Relaxed structures from a DFT study of the Σ33 (714)[11-2] symmetric tilt grain boundary in CsCl-type RuAl

They can include metastable forms and reference structures, such as a clean host or a free molecule. Learned potentials proposed many of the starting structures, and made any amorphous part.

One form of the boundary (66 Al and 66 Ru atoms), relaxed in r2SCAN:
132
Lattice="7.3069 0 0 0 9.8936 0 0 0 24.8707" pbc="T T T"
Al 4.956 9.446 0.021
Ru 4.952 4.526 0.053
Al 6.183 2.255 0.397
Ru 6.162 7.202 0.374
Ru 0.077 0.007 0.738
Al 0.086 4.948 0.724
Ru 1.319 2.7 1.118
Al 1.305 7.665 1.066
Ru 2.513 5.383 1.437
Al 2.507 0.424 1.451
Ru 3.726 8.106 1.839
Al 3.756 3.184 1.873
Ru 4.954 0.927 2.241
Al 4.921 5.886 2.237
Ru 6.175 3.611 2.611
Al 6.129 8.533 2.586
Al 0.068 1.354 2.94
Ru 0.042 6.273 2.874
Al 1.299 4.07 3.328
Ru 1.282 9.018 3.32
Al 2.443 6.719 3.521
Ru 2.523 1.819 3.656
Al 3.754 9.538 3.986
Ru 3.765 4.585 4.108
Al 4.926 2.295 4.486
Ru 4.713 7.247 4.665
Al 6.157 4.972 4.78
Ru 6.178 9.859 4.835
Al 0.052 7.516 4.934
Ru 0.054 2.653 5.174
Al 1.437 0.508 5.465
Ru 1.419 5.487 5.531
Al 2.564 3.164 5.678
Ru 2.608 8.072 5.717
Ru 6.199 6.419 6.945
Ru 7.304 8.95 6.922
Al 5.993 1.384 6.956
Ru 4.834 3.633 6.968
Al 7.301 4.197 6.973
Ru 3.434 0.969 7.119
Al 3.668 5.842 7.11
Al 4.718 8.567 7.18
Ru 2.164 7.885 8.056
Al 2.385 3.204 8.216
Al 1.222 0.52 8.485
Ru 1.3 5.614 8.459
Ru 7.214 2.693 8.79
Al 7.063 7.607 9.012
Ru 5.96 0.019 9.071
Al 5.975 4.98 9.119
Al 4.739 2.289 9.367
Ru 4.653 7.181 9.411
Ru 3.58 4.563 9.823
Al 3.535 9.436 9.78
Ru 2.375 1.797 10.229
Al 2.343 6.763 10.441
Al 1.144 4.061 10.624
Ru 1.119 9.009 10.611
Al 7.212 1.34 10.987
Ru 7.198 6.271 11.025
Ru 5.995 3.595 11.292
Al 5.965 8.539 11.331
Ru 4.765 0.899 11.631
Al 4.771 5.872 11.701
Al 3.584 3.157 12.051
Ru 3.571 8.125 12.097
Al 2.351 0.447 12.456
Ru 2.355 5.368 12.488
Ru 1.145 2.692 12.809
Al 1.124 7.638 12.833
Al 7.221 4.945 13.16
Ru 7.23 9.887 13.174
Al 6.002 2.229 13.502
Ru 5.988 7.194 13.553
Ru 4.794 4.511 13.872
Al 4.8 9.469 13.887
Ru 3.581 1.788 14.274
Al 3.551 6.709 14.309
Al 2.386 4.008 14.672
Ru 2.353 8.967 14.676
Al 1.178 1.36 15.022
Ru 1.132 6.282 15.046
Ru 7.265 3.62 15.309
Al 7.239 8.539 15.375
Ru 6.024 0.875 15.755
Al 6.008 5.823 15.763
Al 4.864 3.174 15.956
Ru 4.784 8.074 16.091
Al 3.552 0.355 16.422
Ru 3.542 5.308 16.544
Al 2.381 7.598 16.921
Ru 2.594 2.646 17.1
Al 1.15 4.922 17.215
Ru 1.128 0.034 17.271
Al 7.255 2.378 17.37
Ru 7.252 7.241 17.609
Al 5.87 9.386 17.9
Ru 5.888 4.407 17.966
Al 4.743 6.729 18.114
Ru 4.699 1.822 18.152
Ru 0.003 0.943 19.357
Ru 1.108 3.475 19.38
Al 0.006 5.697 19.409
Ru 2.473 6.26 19.404
Al 1.314 8.51 19.391
Al 3.639 4.051 19.545
Al 2.589 1.327 19.615
Ru 3.873 8.924 19.555
Ru 5.143 2.009 20.491
Al 4.922 6.69 20.651
Ru 6.007 4.279 20.894
Al 6.085 9.374 20.921
Ru 0.093 7.2 21.226
Al 0.244 2.287 21.447
Ru 1.347 9.875 21.507
Al 1.332 4.914 21.554
Ru 2.654 2.712 21.846
Al 2.567 7.605 21.803
Al 3.772 0.458 22.215
Ru 3.727 5.33 22.259
Ru 4.932 8.097 22.665
Al 4.964 3.131 22.877
Ru 6.188 0.884 23.046
Al 6.162 5.832 23.06
Al 0.095 8.554 23.422
Ru 0.109 3.623 23.461
Ru 1.312 6.299 23.728
Al 1.342 1.355 23.767
Al 2.536 4.022 24.136
Ru 2.542 8.995 24.066
Ru 3.736 1.769 24.533
Al 3.723 6.737 24.486

One form of the boundary (66 Al and 66 Ru atoms), relaxed in r2SCAN:
132
Lattice="7.3069 0 0 0 9.8936 0 0 0 24.7578" pbc="T T T"
Ru 3.478 6.843 0.014
Al 4.684 4.605 0.392
Ru 4.691 9.574 0.407
Ru 5.908 2.357 0.754
Al 5.942 7.332 0.757
Al 7.115 0.095 1.118
Ru 7.131 5.033 1.087
Al 1.032 2.822 1.496
Ru 1.05 7.751 1.489
Ru 2.242 0.54 1.816
Al 2.237 5.463 1.815
Ru 3.463 3.248 2.191
Al 3.496 8.262 2.214
Ru 4.695 6.041 2.546
Al 4.672 1.018 2.586
Al 5.872 3.73 2.944
Ru 5.901 8.629 3.043
Al 7.137 6.292 3.243
Ru 7.09 1.45 3.302
Al 1.042 9.181 3.697
Al 2.228 1.871 3.861
Ru 1.087 4.15 3.956
Ru 2.245 6.938 3.986
Al 3.572 4.727 4.18
Ru 3.443 9.577 4.546
Ru 4.435 2.308 4.965
Al 4.497 7.253 5.07
Al 5.82 0.097 5.175
Ru 5.832 5.057 5.2
Al 6.795 2.709 5.296
Ru 7.031 7.656 5.331
Al 1.323 5.892 5.988
Ru 1.481 1.38 6.183
Al 2.646 3.583 6.192
Ru 2.2 8.329 6.247
Ru 0.388 3.915 7.088
Al 0.093 9.179 7.124
Al 3.718 0.717 7.292
Al 6.176 6.215 7.341
Ru 6.221 1.379 7.351
Al 5.096 3.652 7.356
Ru 4.992 8.475 7.352
Ru 3.624 5.78 7.563
Ru 2.682 2.844 8.482
Al 2.704 7.995 8.556
Ru 1.473 0.399 8.735
Al 1.421 5.285 8.853
Ru 0.191 7.564 9.008
Al 0.159 2.587 9.215
Ru 6.233 4.834 9.415
Al 6.264 9.772 9.462
Ru 4.858 2.157 9.628
Al 5.041 7.125 9.739
Ru 3.855 9.428 10.143
Al 3.827 4.474 10.171
Ru 2.623 6.644 10.557
Al 2.544 1.664 10.708
Al 1.387 8.878 10.94
Ru 1.389 3.945 10.958
Ru 0.139 1.228 11.307
Al 0.166 6.21 11.253
Al 6.225 3.48 11.631
Ru 6.255 8.434 11.64
Al 5.037 0.824 12.008
Ru 5.051 5.762 11.991
Ru 3.829 3.05 12.393
Al 3.836 8.014 12.353
Ru 2.616 0.32 12.785
Al 2.623 5.288 12.771
Al 1.365 2.561 13.136
Ru 1.399 7.537 13.133
Ru 0.176 4.861 13.466
Al 0.192 9.798 13.497
Ru 6.257 2.143 13.868
Al 6.275 7.072 13.875
Al 5.07 4.431 14.194
Ru 5.065 9.354 14.195
Al 3.811 1.632 14.593
Ru 3.844 6.645 14.57
Ru 2.612 3.853 14.925
Al 2.635 8.876 14.965
Al 1.435 6.163 15.323
Ru 1.406 1.264 15.421
Al 0.17 3.601 15.622
Ru 0.217 8.444 15.681
Al 6.264 0.712 16.076
Al 5.078 8.022 16.24
Ru 6.22 5.744 16.335
Ru 5.062 2.956 16.365
Al 3.735 5.166 16.559
Ru 3.864 0.317 16.925
Ru 2.872 7.585 17.344
Al 2.81 2.641 17.449
Ru 1.474 4.837 17.579
Al 1.487 9.797 17.554
Ru 0.276 2.238 17.71
Al 0.512 7.185 17.675
Al 5.983 4.002 18.367
Ru 5.107 1.564 18.626
Al 4.661 6.31 18.571
Ru 5.826 8.513 18.562
Al 7.214 0.714 19.503
Ru 6.919 5.979 19.467
Ru 2.315 1.418 19.731
Al 1.131 3.678 19.72
Al 2.211 6.242 19.735
Ru 1.086 8.514 19.73
Al 3.589 9.177 19.671
Ru 3.682 4.114 19.941
Al 4.603 1.899 20.935
Ru 4.625 7.05 20.861
Ru 5.834 9.495 21.114
Al 5.886 4.609 21.232
Ru 7.116 2.33 21.386
Al 7.148 7.307 21.594
Al 1.043 0.121 21.841
Ru 1.074 5.06 21.794
Ru 2.449 7.737 22.007
Al 2.266 2.768 22.118
Ru 3.452 0.466 22.522
Al 3.48 5.419 22.55
Ru 4.684 3.25 22.936
Al 4.763 8.229 23.087
Al 5.919 1.015 23.319
Ru 5.918 5.949 23.337
Al 7.141 3.683 23.632
Ru 7.168 8.665 23.686
Ru 1.051 1.459 24.019
Al 1.082 6.413 24.009
Ru 2.256 4.131 24.37
Al 2.27 9.07 24.387
Al 3.471 1.88 24.732

One form of the boundary (66 Al and 66 Ru atoms), relaxed in r2SCAN:
132
Lattice="7.3069 0 0 0 9.8936 0 0 0 24.9153" pbc="T T T"
Al 0.786 4.41 0.362
Ru 0.761 9.369 0.398
Al 2.023 7.135 0.703
Ru 1.993 2.142 0.751
Ru 3.231 4.835 1.041
Al 3.175 9.801 1.168
Al 4.398 2.575 1.475
Ru 4.442 7.601 1.467
Ru 5.642 0.356 1.826
Al 5.647 5.325 1.784
Ru 6.869 2.997 2.163
Al 6.871 8.027 2.162
Ru 0.786 5.85 2.523
Al 0.774 0.81 2.61
Al 1.965 3.557 2.899
Al 3.207 6.16 3.112
Ru 1.966 8.438 3.072
Ru 3.131 1.227 3.454
Ru 4.438 3.911 3.647
Al 4.554 8.968 3.672
Al 5.701 1.624 3.95
Ru 5.723 6.751 4.024
Al 6.928 4.423 4.057
Ru 3.008 7.694 5.22
Al 1.616 0.066 5.342
Al 2.942 2.822 5.299
Ru 1.796 5.042 5.305
Ru 0.437 2.342 5.407
Al 4.201 5.521 5.36
Al 0.469 7.229 5.531
Ru 6.347 9.485 5.707
Ru 6.435 4.685 6.329
Al 5.376 1.895 6.598
Ru 5.41 7.032 6.733
Al 4.053 9.185 6.973
Ru 4.053 4.048 7.165
Ru 2.821 1.441 7.262
Al 2.835 6.379 7.43
Ru 1.606 8.607 7.532
Al 1.534 3.692 7.552
Al 0.393 0.954 7.854
Ru 0.408 5.978 7.999
Ru 6.522 3.22 8.402
Al 6.569 8.275 8.474
Ru 5.316 0.559 8.725
Al 5.304 5.508 8.868
Ru 4.092 7.759 9.144
Al 4.067 2.719 9.249
Al 2.855 0.076 9.472
Ru 2.827 5.036 9.529
Ru 1.596 2.335 9.804
Al 1.67 7.344 9.9
Al 0.424 4.599 10.246
Ru 0.448 9.581 10.207
Ru 6.54 6.844 10.615
Al 6.501 1.866 10.654
Ru 5.301 4.133 10.987
Al 5.326 9.083 10.98
Al 4.094 6.418 11.337
Ru 4.083 1.392 11.362
Al 2.856 3.644 11.705
Ru 2.883 8.663 11.734
Al 1.647 1.018 12.051
Ru 1.659 5.944 12.079
Ru 0.433 3.241 12.431
Al 0.436 8.208 12.404
Al 6.521 5.483 12.819
Ru 6.546 0.525 12.856
Al 5.284 2.758 13.16
Ru 5.314 7.751 13.208
Ru 4.076 5.059 13.499
Al 4.132 0.093 13.626
Ru 2.865 2.293 13.924
Al 2.909 7.319 13.932
Al 1.659 4.569 14.242
Ru 1.664 9.537 14.284
Al 0.436 1.867 14.62
Ru 0.438 6.897 14.621
Ru 6.52 4.044 14.98
Al 6.533 9.083 15.068
Al 5.342 6.336 15.357
Ru 5.341 1.456 15.53
Al 4.1 3.734 15.57
Ru 4.176 8.666 15.912
Al 2.753 0.926 16.129
Ru 2.869 5.982 16.105
Al 1.606 8.27 16.408
Ru 1.584 3.142 16.482
Al 0.379 5.471 16.515
Ru 4.299 2.199 17.677
Al 3.106 4.373 17.818
Ru 5.511 4.852 17.763
Al 4.365 7.071 17.757
Al 5.691 9.827 17.799
Ru 6.87 7.551 17.865
Al 6.838 2.664 17.988
Ru 0.96 0.409 18.164
Ru 0.872 5.209 18.787
Al 1.931 7.998 19.055
Ru 1.896 2.861 19.191
Al 3.254 0.709 19.431
Ru 3.254 5.846 19.623
Ru 4.486 8.453 19.719
Al 4.472 3.515 19.888
Ru 5.701 1.286 19.99
Al 5.773 6.201 20.01
Al 6.914 8.94 20.312
Ru 6.899 3.916 20.457
Al 0.738 1.619 20.931
Ru 0.785 6.674 20.86
Ru 1.991 9.334 21.183
Al 2.003 4.386 21.326
Ru 3.215 2.134 21.602
Al 3.24 7.174 21.706
Al 4.452 9.817 21.929
Ru 4.48 4.858 21.986
Ru 5.711 7.559 22.262
Al 5.637 2.549 22.357
Ru 6.859 0.313 22.665
Al 6.883 5.295 22.704
Ru 0.767 3.05 23.073
Al 0.806 8.027 23.112
Al 1.981 0.81 23.438
Ru 2.006 5.76 23.444
Al 3.213 3.475 23.794
Ru 3.224 8.502 23.819
Ru 4.424 1.231 24.191
Al 4.451 6.249 24.163
Ru 5.648 3.949 24.537
Al 5.66 8.876 24.508
Al 6.871 1.686 24.861
Ru 6.874 6.653 24.888

The cleaved cell (66 Al and 66 Ru atoms, net moment 10.9 μB), relaxed in r2SCAN:
132
Lattice="7.3069 0 0 0 9.8936 0 0 0 37.8707" pbc="T T F"
Al 7.142 4.2 7.018
Ru 7.282 8.753 7.067
Al 6.007 1.346 7.319
Ru 6.131 6.495 7.307
Ru 4.841 3.626 7.578
Al 4.717 8.616 7.652
Ru 3.613 0.957 7.948
Al 3.685 5.905 7.959
Ru 2.276 8.146 8.256
Al 2.428 3.229 8.359
Ru 1.232 5.49 8.593
Al 1.211 0.502 8.728
Ru 0.021 2.713 8.988
Al 7.285 7.621 9.254
Al 6.073 4.973 9.435
Ru 6.102 9.882 9.406
Al 4.868 2.273 9.77
Ru 4.839 7.232 9.793
Al 3.636 9.473 10.134
Ru 3.651 4.536 10.154
Ru 2.44 1.828 10.521
Al 2.432 6.774 10.519
Al 1.227 4.078 10.839
Ru 1.231 9.024 10.913
Al 0.001 1.371 11.235
Ru 0.005 6.289 11.302
Ru 6.096 3.619 11.607
Al 6.091 8.562 11.644
Ru 4.878 0.913 11.961
Al 4.865 5.879 11.976
Al 3.66 3.159 12.348
Ru 3.652 8.115 12.354
Al 2.454 0.465 12.737
Ru 2.438 5.412 12.71
Ru 1.226 2.708 13.073
Al 1.232 7.66 13.123
Ru 0.024 0.021 13.453
Al 0.023 4.974 13.451
Al 6.093 2.252 13.801
Ru 6.09 7.21 13.835
Ru 4.883 4.533 14.144
Al 4.881 9.463 14.175
Ru 3.662 1.794 14.559
Al 3.638 6.736 14.571
Al 2.467 4.041 14.908
Ru 2.453 8.997 14.983
Al 1.269 1.371 15.311
Ru 1.229 6.305 15.333
Ru 0.047 3.64 15.587
Al 0.024 8.566 15.658
Ru 6.109 0.895 16.024
Al 6.09 5.836 16.026
Al 4.921 3.175 16.217
Ru 4.863 8.096 16.384
Al 3.661 0.414 16.791
Ru 3.636 5.335 16.79
Al 2.484 7.621 17.245
Ru 2.624 2.706 17.293
Al 1.254 4.926 17.505
Ru 1.251 0.021 17.584
Al 0.111 2.351 17.617
Ru 0.026 7.217 17.859
Ru 5.956 4.353 18.21
Al 5.998 9.373 18.154
Al 4.836 6.705 18.393
Ru 4.926 1.912 18.488
Al 2.559 1.294 19.634
Ru 7.232 1.022 19.676
Ru 1.135 3.474 19.674
Al 3.68 4.051 19.683
Al 0.015 5.697 19.672
Ru 2.478 6.257 19.666
Al 1.286 8.512 19.674
Ru 3.862 8.912 19.651
Ru 4.865 1.864 20.881
Al 4.84 6.695 20.932
Ru 5.964 4.348 21.132
Al 5.989 9.354 21.174
Ru 0.029 7.205 21.491
Al 0.09 2.345 21.729
Ru 1.24 0.01 21.764
Al 1.249 4.909 21.842
Ru 2.636 2.661 22.023
Al 2.478 7.601 22.109
Ru 3.64 5.313 22.521
Al 3.645 0.372 22.589
Ru 4.865 8.072 22.948
Al 4.926 3.152 23.127
Ru 6.11 0.869 23.307
Al 6.088 5.813 23.32
Al 0.023 8.539 23.69
Ru 0.045 3.615 23.77
Al 1.269 1.337 24.031
Ru 1.228 6.273 24.019
Al 2.476 3.998 24.384
Ru 2.449 8.96 24.386
Al 3.646 6.707 24.744
Ru 3.658 1.769 24.801
Ru 4.873 4.506 25.2
Al 4.888 9.447 25.156
Al 6.091 2.228 25.544
Ru 6.076 7.19 25.514
Al 7.304 4.969 25.918
Ru 0.016 9.889 25.897
Al 1.207 7.628 26.221
Ru 1.228 2.687 26.251
Al 2.435 0.434 26.624
Ru 2.439 5.352 26.562
Al 3.659 3.141 27.032
Ru 3.658 8.093 26.952
Ru 4.871 0.896 27.362
Al 4.868 5.86 27.373
Ru 6.083 3.609 27.729
Al 6.074 8.544 27.725
Al 7.304 1.341 28.093
Ru 7.276 6.306 28.091
Al 1.201 4.04 28.432
Ru 1.224 8.952 28.457
Al 2.414 6.691 28.612
Ru 2.451 1.779 28.884
Al 3.637 9.458 29.14
Ru 3.662 4.556 29.279
Al 4.858 2.301 29.52
Ru 4.714 7.222 29.62
Ru 6.045 0.028 29.918
Al 6.116 4.972 29.922
Al 7.156 7.69 30.223
Ru 7.274 2.687 30.292
Al 1.137 0.402 30.549
Ru 1.259 5.561 30.564
Ru 2.409 7.814 30.806
Al 2.267 3.265 30.853

The cleaved cell (66 Al and 66 Ru atoms, net moment 4.4 μB), relaxed in r2SCAN:
132
Lattice="7.3069 0 0 0 9.8936 0 0 0 37.8707" pbc="T T F"
Al 2.242 3.217 6.734
Al 0.993 0.581 7.075
Ru 1.025 5.464 7.157
Ru 7.213 2.786 7.298
Al 7.151 7.768 7.304
Ru 5.99 0.052 7.651
Al 5.891 4.934 7.658
Ru 4.831 7.207 8.014
Al 4.813 2.305 8.059
Ru 3.541 4.545 8.315
Al 3.633 9.418 8.453
Ru 2.43 1.746 8.705
Al 2.472 6.789 8.822
Ru 1.199 8.974 9.056
Al 1.172 3.95 9.222
Ru 7.301 6.27 9.397
Al 7.246 1.359 9.493
Al 6.048 8.556 9.842
Ru 6.026 3.616 9.866
Ru 4.823 0.912 10.23
Al 4.834 5.871 10.199
Al 3.602 3.153 10.563
Ru 3.625 8.095 10.629
Al 2.399 0.423 10.959
Ru 2.396 5.393 10.963
Al 1.178 7.633 11.316
Ru 1.18 2.671 11.358
Al 7.281 4.978 11.647
Ru 7.287 9.891 11.68
Al 6.043 2.228 12.043
Ru 6.056 7.194 12.04
Ru 4.839 4.518 12.373
Al 4.852 9.453 12.416
Ru 3.615 1.779 12.79
Al 3.607 6.704 12.822
Al 2.446 4.024 13.161
Ru 2.407 8.955 13.189
Ru 1.186 6.278 13.547
Al 1.235 1.335 13.563
Ru 0.018 3.623 13.805
Al 7.295 8.541 13.885
Ru 6.081 0.868 14.27
Al 6.057 5.822 14.253
Al 4.909 3.163 14.446
Ru 4.835 8.067 14.612
Al 3.611 0.355 14.958
Ru 3.603 5.303 15.048
Al 2.438 7.592 15.446
Ru 2.643 2.654 15.599
Al 1.208 4.914 15.725
Ru 1.203 0.019 15.813
Al 0.025 2.368 15.852
Ru 7.301 7.216 16.096
Al 5.94 9.366 16.404
Ru 5.916 4.377 16.459
Al 4.797 6.711 16.63
Ru 4.78 1.847 16.676
Ru 7.263 1.003 17.887
Ru 1.131 3.459 17.889
Al 0.018 5.686 17.906
Ru 2.483 6.243 17.908
Al 1.294 8.495 17.902
Ru 3.866 8.905 17.985
Al 2.578 1.294 18.054
Al 3.666 4.032 18.081
Ru 5.029 1.907 19.055
Al 4.883 6.671 19.169
Ru 5.998 4.311 19.385
Al 6.042 9.347 19.418
Ru 0.061 7.188 19.732
Al 0.162 2.312 19.968
Ru 1.284 9.879 19.998
Al 1.289 4.895 20.067
Ru 2.613 2.685 20.339
Al 2.527 7.603 20.313
Al 3.706 0.411 20.745
Ru 3.671 5.322 20.775
Ru 4.895 8.076 21.178
Al 4.933 3.141 21.356
Ru 6.139 0.87 21.553
Al 6.116 5.811 21.558
Al 0.053 8.544 21.927
Ru 0.071 3.618 21.992
Ru 1.266 6.285 22.238
Al 1.294 1.343 22.273
Ru 2.49 8.977 22.583
Al 2.496 4.01 22.654
Ru 3.691 1.758 23.019
Al 3.677 6.712 22.994
Ru 4.915 4.504 23.436
Al 4.919 9.431 23.385
Ru 6.124 7.185 23.746
Al 6.129 2.221 23.767
Al 0.06 4.963 24.126
Ru 0.057 9.882 24.126
Ru 1.259 2.685 24.507
Al 1.267 7.631 24.456
Al 2.481 0.435 24.847
Ru 2.478 5.371 24.842
Al 3.69 3.123 25.235
Ru 3.695 8.087 25.203
Ru 4.908 0.878 25.591
Al 4.904 5.858 25.614
Ru 6.137 3.598 25.946
Al 6.125 8.533 25.953
Al 0.026 1.337 26.339
Ru 0.034 6.271 26.298
Al 1.263 4.058 26.74
Ru 1.272 8.99 26.68
Al 2.475 6.708 26.976
Ru 2.463 1.792 27.081
Ru 3.687 4.504 27.426
Al 3.674 9.44 27.412
Al 4.916 2.264 27.74
Ru 4.857 7.213 27.818
Al 6.105 4.958 28.143
Ru 6.086 9.889 28.183
Al 0.003 7.654 28.357
Ru 0.028 2.696 28.57
Al 1.2 0.476 28.85
Ru 1.275 5.504 28.994
Al 2.426 3.226 29.214
Ru 2.404 7.994 29.288
Ru 3.638 0.954 29.673
Al 3.811 5.806 29.662
Ru 4.87 3.481 29.983
Al 4.765 8.563 30.028
Al 6.104 1.248 30.323
Ru 6.268 6.471 30.288
Al 7.157 4.139 30.56
Ru 0.016 8.799 30.58
Ru 2.248 9.546 31.137

The cleaved cell (66 Al and 66 Ru atoms, net moment 7.6 μB), relaxed in r2SCAN under constraints:
132
Lattice="7.3069 0 0 0 9.8936 0 0 0 37.8707" pbc="T T F"
Al 7.049 4.181 7.017
Ru 7.19 8.734 7.064
Al 5.911 1.327 7.314
Ru 6.038 6.475 7.301
Ru 4.746 3.606 7.57
Al 4.622 8.593 7.65
Ru 3.518 0.935 7.941
Al 3.594 5.884 7.955
Ru 2.181 8.119 8.257
Al 2.334 3.209 8.354
Ru 1.139 5.473 8.592
Al 1.118 0.482 8.724
Ru 7.233 2.694 8.986
Al 7.184 7.599 9.25
Al 5.975 4.955 9.429
Ru 6.008 9.863 9.402
Al 4.77 2.254 9.761
Ru 4.741 7.211 9.792
Ru 3.553 4.518 10.149
Al 3.54 9.451 10.129
Ru 2.344 1.808 10.516
Al 2.337 6.75 10.529
Al 1.133 4.059 10.84
Ru 1.135 9.003 10.905
Al 7.215 1.351 11.239
Ru 7.214 6.268 11.295
Ru 6 3.598 11.595
Al 5.995 8.543 11.639
Ru 4.778 0.895 11.949
Al 4.766 5.855 11.977
Al 3.568 3.145 12.342
Ru 3.559 8.097 12.358
Al 2.356 0.452 12.731
Ru 2.342 5.386 12.725
Ru 1.136 2.694 13.078
Al 1.13 7.633 13.107
Al 7.221 4.945 13.437
Ru 7.23 9.887 13.452
Al 6.002 2.229 13.779
Ru 5.988 7.194 13.831
Ru 4.794 4.511 14.15
Al 4.8 9.469 14.164
Ru 3.581 1.788 14.552
Al 3.551 6.709 14.586
Al 2.386 4.008 14.95
Ru 2.353 8.967 14.954
Al 1.178 1.36 15.299
Ru 1.132 6.282 15.324
Ru 7.265 3.62 15.587
Al 7.239 8.539 15.653
Ru 6.024 0.875 16.033
Al 6.008 5.823 16.041
Al 4.864 3.174 16.234
Ru 4.784 8.074 16.369
Al 3.552 0.355 16.699
Ru 3.542 5.308 16.821
Al 2.381 7.598 17.199
Ru 2.594 2.646 17.378
Ru 1.128 0.034 17.548
Al 1.15 4.922 17.493
Al 7.255 2.378 17.647
Ru 7.252 7.241 17.887
Ru 5.888 4.407 18.244
Al 5.87 9.386 18.178
Ru 4.699 1.822 18.43
Al 4.743 6.729 18.391
Ru 0.003 0.943 19.635
Ru 1.108 3.475 19.658
Al 0.006 5.697 19.686
Ru 2.473 6.26 19.681
Al 1.314 8.51 19.669
Al 3.639 4.051 19.823
Ru 3.873 8.924 19.832
Al 2.589 1.327 19.893
Ru 5.143 2.009 20.769
Al 4.922 6.69 20.929
Ru 6.007 4.279 21.172
Al 6.085 9.374 21.198
Ru 0.093 7.2 21.503
Al 0.244 2.287 21.725
Al 1.332 4.914 21.832
Ru 1.347 9.875 21.784
Ru 2.654 2.712 22.124
Al 2.567 7.605 22.08
Al 3.772 0.458 22.493
Ru 3.727 5.33 22.536
Ru 4.932 8.097 22.943
Al 4.964 3.131 23.154
Ru 6.188 0.884 23.324
Al 6.162 5.832 23.337
Ru 0.109 3.623 23.738
Al 0.095 8.554 23.7
Al 1.342 1.355 24.044
Ru 1.312 6.299 24.005
Ru 2.542 8.995 24.344
Al 2.536 4.022 24.414
Ru 3.736 1.769 24.81
Al 3.723 6.737 24.764
Ru 4.952 4.526 25.201
Al 4.956 9.446 25.169
Al 6.183 2.255 25.546
Ru 6.162 7.202 25.522
Ru 0.088 0.011 25.898
Al 0.085 4.974 25.897
Al 1.3 7.655 26.205
Ru 1.309 2.702 26.264
Al 2.508 0.44 26.622
Ru 2.517 5.374 26.57
Al 3.738 3.161 27.033
Ru 3.736 8.109 26.964
Ru 4.949 0.916 27.361
Al 4.946 5.875 27.378
Ru 6.163 3.628 27.729
Al 6.152 8.563 27.733
Al 0.073 1.357 28.099
Ru 0.049 6.322 28.079
Al 1.278 4.061 28.439
Ru 1.305 8.969 28.454
Al 2.488 6.708 28.621
Ru 2.531 1.797 28.883
Al 3.719 9.479 29.146
Ru 3.744 4.572 29.282
Al 4.94 2.315 29.52
Ru 4.791 7.238 29.624
Ru 6.128 0.044 29.924
Al 6.201 4.994 29.92
Al 7.238 7.702 30.217
Ru 0.048 2.705 30.295
Al 1.219 0.417 30.55
Ru 1.341 5.578 30.571
Ru 2.493 7.829 30.811
Al 2.348 3.282 30.854
